Relaxed structures: Fm-3m Pt(100) on Cmcm Ta3N5(023)

9 cells of Pt(100) on 1 of Ta3N5(023), with [001] along [100]; the film is strained by +4.3% and −1.6% in the plane and −1.7% along its normal. The learned potential PET-MAD placed the film on the substrate, for up to three pairs of terminations. DFT then relaxed up to 6 Å on each side of the interface, with the rest of the substrate held and the rest of the film rigid, and the same atoms of each slab alone.

The slab of Cmcm Ta3N5(023) alone (80 N and 48 Ta atoms), relaxed in r2SCAN+rVV10:
128
Lattice="3.874 0 0 1.937 18.4787 0 0 0 35.84" pbc="T T F"
N 1.937 7.417 6.705
N 1.934 10.806 7.195
N 3.871 13.347 7.196
N 3.874 4.981 7.453
N 3.872 17.243 7.488
Ta 3.873 11.429 7.601
Ta 1.935 5.808 7.703
Ta 1.937 8.786 8.01
Ta 3.872 15.049 7.984
Ta 1.937 17.672 8.109
N 1.934 15.5 8.308
N 3.872 9.266 8.445
N 3.872 1.185 8.52
Ta 3.873 3.26 8.548
N 1.936 3.696 8.852
N 1.936 6.911 9.264
N 3.875 11.753 9.534
N 3.872 14.883 10.023
N 1.938 17.472 10.08
N 1.935 9.404 10.378
Ta 1.936 15.393 10.428
Ta 3.872 9.873 10.471
Ta 3.876 0.863 10.62
N 3.873 3.138 10.553
Ta 1.938 3.562 10.977
N 1.936 1.244 11.09
Ta 3.876 12.822 11.119
Ta 1.936 7.459 11.154
N 1.936 13.477 11.266
N 1.937 5.391 11.493
N 3.873 7.992 11.586
N 3.874 11.14 12.091
N 1.937 15.957 12.366
N 3.874 0.642 12.866
N 1.937 3.228 12.978
Ta 1.937 1.205 13.242
N 3.874 13.624 13.189
N 1.937 7.354 13.355
Ta 1.937 14.196 13.403
Ta 1.937 5.104 13.502
Ta 3.874 7.77 13.801
N 3.874 5.52 13.948
Ta 1.937 17.157 13.9
Ta 3.874 11.669 14.061
N 3.874 17.728 14.114
N 3.874 9.646 14.325
N 1.937 12.232 14.437
N 1.937 15.396 14.937
N 1.937 1.734 15.213
N 1.937 4.898 15.712
N 3.874 7.484 15.825
N 1.937 17.881 16.036
Ta 3.874 5.462 16.088
N 3.874 11.611 16.201
Ta 3.874 18.452 16.25
Ta 3.874 9.36 16.348
Ta 1.937 12.027 16.648
Ta 1.937 2.934 16.746
N 1.937 9.776 16.794
Ta 1.937 15.925 16.907
N 3.874 3.506 16.96
N 1.937 13.902 17.171
N 3.874 16.488 17.284
N 1.937 1.174 17.783
N 3.874 5.99 18.059
N 3.874 9.155 18.558
N 1.937 11.741 18.671
N 1.937 3.658 18.882
Ta 1.937 9.718 18.935
N 1.937 15.867 19.047
Ta 3.874 4.23 19.096
Ta 1.937 13.616 19.194
Ta 3.874 16.283 19.494
Ta 3.874 7.19 19.592
N 3.874 14.032 19.641
Ta 1.937 1.703 19.753
N 1.937 7.762 19.806
N 3.874 18.158 20.017
N 3.874 2.266 20.13
N 3.874 5.43 20.629
N 1.937 10.246 20.905
N 1.937 13.411 21.404
N 3.874 15.997 21.517
N 3.874 7.914 21.728
Ta 3.874 13.974 21.781
N 1.937 1.644 21.893
Ta 1.937 8.486 21.942
Ta 3.874 17.872 22.04
Ta 3.874 2.06 22.34
Ta 1.937 11.447 22.438
N 1.937 18.288 22.487
Ta 3.874 5.959 22.599
N 3.874 12.018 22.652
N 3.874 3.936 22.863
N 1.937 6.522 22.976
N 1.937 9.686 23.476
N 3.874 14.511 23.75
N 3.874 17.66 24.252
N 3.874 1.78 24.356
N 1.937 12.161 24.576
N 3.874 5.938 24.746
Ta 3.874 12.818 24.726
Ta 1.937 18.195 24.685
Ta 3.874 3.613 24.861
Ta 1.937 6.318 25.2
N 1.937 4.086 25.281
Ta 1.937 10.252 25.409
Ta 3.874 15.776 25.369
N 1.937 16.265 25.48
N 1.937 8.177 25.774
N 3.874 10.762 25.82
N 3.874 13.905 26.3
N 3.874 0.27 26.582
N 3.874 3.528 26.99
Ta 1.937 3.956 27.288
N 1.937 6.01 27.336
N 3.874 16.405 27.378
N 1.937 10.184 27.535
Ta 1.937 7.999 27.723
Ta 1.937 16.897 27.805
Ta 3.874 10.627 27.875
Ta 3.874 1.376 28.138
Ta 3.874 14.215 28.218
N 1.937 2.197 28.345
N 3.874 8.455 28.319
N 1.937 14.864 28.563
N 3.874 12.323 28.684
N 1.937 18.251 29.137

The strained slab of Fm-3m Pt(100) alone (54 Pt atoms), relaxed in r2SCAN+rVV10:
54
Lattice="3.874 0 0 1.937 18.4787 0 0 0 23.04" pbc="T T F"
Pt 3.438 0.487 6.791
Pt 1.502 2.54 6.791
Pt 3.438 4.593 6.791
Pt 1.501 6.646 6.791
Pt 3.438 8.7 6.791
Pt 1.501 10.753 6.791
Pt 3.438 12.806 6.791
Pt 5.375 14.859 6.791
Pt 3.438 16.912 6.791
Pt 1.501 0.486 8.658
Pt 3.438 2.539 8.658
Pt 1.501 4.593 8.658
Pt 3.438 6.646 8.658
Pt 1.501 8.699 8.658
Pt 3.438 10.752 8.658
Pt 1.501 12.805 8.658
Pt 3.438 14.859 8.658
Pt 5.375 16.912 8.658
Pt 3.438 0.486 10.564
Pt 1.501 2.539 10.564
Pt 3.438 4.592 10.564
Pt 1.5 6.645 10.564
Pt 3.438 8.698 10.564
Pt 1.501 10.751 10.564
Pt 3.438 12.805 10.564
Pt 5.375 14.858 10.564
Pt 3.438 16.911 10.564
Pt 1.5 0.485 12.482
Pt 3.437 2.538 12.482
Pt 1.5 4.591 12.482
Pt 3.437 6.645 12.482
Pt 1.5 8.698 12.482
Pt 3.437 10.751 12.482
Pt 1.5 12.804 12.482
Pt 3.437 14.857 12.482
Pt 5.374 16.91 12.482
Pt 3.44 0.483 14.407
Pt 1.503 2.536 14.407
Pt 3.44 4.589 14.407
Pt 1.503 6.642 14.407
Pt 3.44 8.695 14.407
Pt 1.503 10.748 14.407
Pt 3.44 12.802 14.407
Pt 5.377 14.855 14.407
Pt 3.44 16.908 14.407
Pt 1.504 0.482 16.284
Pt 3.441 2.536 16.284
Pt 1.504 4.589 16.284
Pt 3.441 6.642 16.284
Pt 1.504 8.695 16.284
Pt 3.441 10.748 16.284
Pt 1.504 12.802 16.284
Pt 3.441 14.855 16.284
Pt 5.378 16.908 16.284
